Relaxed structures: R-3m PtCoO2(0001) on Fd-3m Bi2Ir2O7(111)

7 cells of PtCoO2(0001) on 1 of Bi2Ir2O7(111), with [5-4-10] along [10-1]; the film is strained by −2.1% and −2.1% in the plane and +1.0% along its normal. The learned potential PET-MAD placed the film on the substrate, for up to three pairs of terminations. DFT then relaxed up to 6 Å on each side of the interface, with the rest of the substrate held and the rest of the film rigid, and the same atoms of each slab alone.

The interface (8 Bi, 14 Co, 8 Ir, 56 O and 14 Pt atoms), relaxed in r2SCAN+rVV10:
100
Lattice="7.2885 0 0 -3.6443 6.3121 0 0 0 35.84" pbc="T T F"
O 5.1 1.214 6.802
O 2.144 1.284 6.803
O 3.677 3.814 6.802
O -0.005 4.208 6.825
Bi 0.218 2.15 7.638
Bi -1.895 5.047 7.64
Bi 1.667 5.424 7.642
Ir 3.644 2.105 7.708
O 7.282 0 8.435
O 3.675 0.382 8.76
O 2.135 2.935 8.761
O 5.115 2.998 8.759
O 0.002 2.479 10.194
O -1.498 5.068 10.192
O 1.493 5.076 10.194
Bi -0.002 0.004 10.614
Ir -1.819 3.157 10.7
Ir 1.821 3.159 10.701
Ir -0.001 6.309 10.701
O 2.145 1.242 11.19
O 5.142 1.236 11.19
O 3.647 3.835 11.185
O -1.475 3.322 12.656
O 1.506 3.368 12.658
O -0.018 5.932 12.661
O -3.642 6.309 12.97
Bi 1.874 0.967 13.689
Bi 5.511 1.137 13.682
Ir 0.002 4.207 13.657
Bi 3.548 4.203 13.688
O 3.643 2.104 14.607
O -0.033 2.49 14.647
O 1.506 5.035 14.647
O -1.468 5.093 14.644
O 1.528 0.832 16.093
O 5.801 0.902 16.092
O 3.606 4.571 16.09
Ir 0.072 2.052 16.655
Ir -1.902 5.218 16.654
Ir 1.831 5.343 16.655
Bi 3.646 2.093 16.796
O -1.443 3.28 17.182
O 1.527 3.417 17.18
O -0.079 5.914 17.184
Pt 5.777 0.121 19.069
Pt 0.868 1.258 19.07
Pt 4.309 4.939 19.067
Pt -1.165 3.074 19.201
Pt 1.568 3.765 19.199
Pt -0.391 5.778 19.204
Pt 3.647 2.09 19.323
O -1.039 2.995 21.229
O 1.574 3.906 21.228
O -0.521 5.711 21.231
O 5.742 0.318 21.278
O 1.061 1.179 21.28
O 4.146 4.802 21.279
O 3.649 2.098 21.361
Co 0.532 2.694 22.235
Co -1.567 4.502 22.235
Co 1.049 5.415 22.235
Co 2.599 0.888 22.274
Co 5.223 1.796 22.273
Co 3.125 3.614 22.273
Co -3.639 6.307 22.257
O -0.499 1.509 23.25
O 0.005 4.204 23.23
O 2.591 5.114 23.25
O 4.18 0.589 23.257
O 2.075 2.396 23.257
O 4.692 3.313 23.257
O -2.077 5.988 23.25
Pt 4.171 0.599 25.258
Pt -0.515 1.501 25.258
Pt 2.088 2.402 25.258
Pt 4.692 3.304 25.258
Pt 0.006 4.206 25.258
Pt 2.609 5.108 25.258
Pt -2.076 6.009 25.258
O 4.174 0.604 27.226
O -0.511 1.506 27.226
O 2.092 2.408 27.226
O 4.695 3.31 27.226
O 0.009 4.211 27.226
O 2.612 5.113 27.226
O -2.073 6.015 27.226
Co 5.736 0.304 28.255
Co 1.051 1.205 28.255
Co 3.654 2.107 28.255
Co -1.032 3.009 28.255
Co 1.571 3.911 28.255
Co 4.174 4.812 28.255
Co -0.511 5.714 28.255
O 0.01 0.004 29.151
O 2.613 0.906 29.151
O 5.216 1.808 29.151
O 0.53 2.709 29.151
O 3.133 3.611 29.151
O -1.552 4.513 29.151
O 1.051 5.414 29.151

The strained slab of R-3m PtCoO2(0001) alone (14 Co, 28 O and 14 Pt atoms), relaxed in r2SCAN+rVV10:
56
Lattice="7.2885 0 0 -3.6443 6.3121 0 0 0 23.04" pbc="T T F"
Pt 5.728 0.298 6.549
Pt 1.043 1.2 6.549
Pt 3.646 2.101 6.549
Pt -1.04 3.003 6.549
Pt 1.564 3.905 6.549
Pt 4.167 4.807 6.549
Pt -0.519 5.708 6.549
O 5.728 0.291 8.632
O 1.043 1.193 8.632
O 3.646 2.095 8.632
O -1.04 2.997 8.632
O 1.563 3.898 8.632
O 4.166 4.8 8.632
O -0.519 5.702 8.632
Co 2.604 0.892 9.619
Co 5.207 1.794 9.619
Co 0.522 2.696 9.619
Co 3.125 3.598 9.619
Co -1.56 4.499 9.619
Co 1.043 5.401 9.619
Co 3.646 6.303 9.619
O 4.166 0.592 10.619
O -0.519 1.493 10.619
O 2.084 2.395 10.619
O 4.687 3.297 10.619
O 0.001 4.199 10.619
O 2.605 5.1 10.619
O -2.081 6.002 10.619
Pt 4.168 0.594 12.628
Pt -0.518 1.496 12.628
Pt 2.085 2.397 12.628
Pt 4.688 3.299 12.628
Pt 0.003 4.201 12.628
Pt 2.606 5.103 12.628
Pt -2.08 6.004 12.628
O 4.171 0.599 14.596
O -0.515 1.501 14.596
O 2.088 2.403 14.596
O 4.691 3.304 14.596
O 0.006 4.206 14.596
O 2.609 5.108 14.596
O -2.076 6.01 14.596
Co 5.733 0.299 15.624
Co 1.047 1.2 15.624
Co 3.65 2.102 15.624
Co -1.035 3.004 15.624
Co 1.568 3.906 15.624
Co 4.171 4.807 15.624
Co -0.515 5.709 15.624
O 2.609 0.901 16.521
O 5.212 1.802 16.521
O 0.527 2.704 16.521
O 3.13 3.606 16.521
O -1.555 4.508 16.521
O 1.048 5.409 16.521
O -3.638 6.311 16.521

The interface (8 Bi, 14 Co, 8 Ir, 56 O and 14 Pt atoms), relaxed in r2SCAN+rVV10:
100
Lattice="7.2885 0 0 -3.6443 6.3121 0 0 0 35.84" pbc="T T F"
O -0.002 2.513 6.806
O -1.47 5.064 6.785
O 1.465 5.062 6.797
Bi 7.248 0.003 6.988
Ir -1.765 3.204 7.309
Ir 1.763 3.192 7.312
Ir -0.009 6.251 7.31
O 2.09 1.215 7.705
O 5.198 1.209 7.691
O 3.639 3.91 7.691
O 7.28 0.002 9.087
O -1.527 3.326 9.231
O 1.529 3.33 9.231
O 0.001 5.975 9.229
Bi 1.783 1.033 10.18
Bi 5.498 1.038 10.189
Ir -0.001 4.21 10.177
Bi 3.639 4.251 10.193
O 3.636 2.106 10.816
O 0 2.464 11.191
O -1.509 5.082 11.194
O 1.511 5.082 11.192
O 1.5 0.852 12.677
O 5.802 0.872 12.669
O 3.632 4.59 12.672
Ir 0.027 2.106 13.148
Ir -1.834 5.235 13.149
Ir 1.804 5.285 13.15
Bi 3.638 2.106 13.275
O -1.49 3.318 13.548
O 1.517 3.365 13.552
O -0.029 5.943 13.555
O 0.195 1.671 15.024
O -2.297 5.308 15.025
O 2.099 5.647 15.025
O 3.636 2.106 15.486
Ir 0 0 16.017
Bi 3.735 0.021 16.473
Bi 1.788 3.068 16.475
Bi 5.399 3.226 16.477
O 1.593 0.203 17.185
O 6.318 1.277 17.186
O -0.008 4.214 17.235
O 3.028 4.829 17.185
Pt 4.109 0.574 19.08
Pt 2.08 2.47 19.082
Pt 4.741 3.263 19.083
Pt -0.625 1.433 19.166
Pt -0.008 4.22 19.228
Pt 2.72 5.048 19.166
Pt -2.091 6.139 19.168
O -0.522 1.51 21.194
O -0.003 4.211 21.224
O 2.596 5.106 21.193
O -2.079 6.01 21.194
O 4.167 0.613 21.253
O 2.087 2.398 21.253
O 4.673 3.305 21.254
Co 7.287 0.001 22.191
Co 2.606 0.902 22.218
Co 5.204 1.809 22.219
Co 0.524 2.704 22.21
Co 3.119 3.604 22.219
Co -1.569 4.507 22.211
Co 1.04 5.418 22.21
O 5.735 0.297 23.201
O 1.031 1.198 23.201
O 3.643 2.105 23.214
O -1.041 3.014 23.207
O 1.553 3.908 23.207
O 4.162 4.821 23.201
O -0.518 5.708 23.207
Pt 5.723 0.304 25.214
Pt 1.038 1.206 25.214
Pt 3.641 2.108 25.214
Pt -1.045 3.01 25.214
Pt 1.558 3.911 25.214
Pt 4.162 4.813 25.214
Pt -0.524 5.715 25.214
O 5.72 0.31 27.182
O 1.035 1.212 27.182
O 3.638 2.113 27.182
O -1.048 3.015 27.182
O 1.555 3.917 27.182
O 4.159 4.818 27.182
O -0.527 5.72 27.182
Co 4.159 0.611 28.21
Co -0.527 1.512 28.21
Co 2.076 2.414 28.21
Co 4.679 3.316 28.21
Co -0.006 4.218 28.21
Co 2.597 5.119 28.21
Co -2.089 6.021 28.21
O 7.282 0.01 29.107
O 2.596 0.912 29.107
O 5.199 1.814 29.107
O 0.514 2.715 29.107
O 3.117 3.617 29.107
O -1.569 4.519 29.107
O 1.034 5.42 29.107
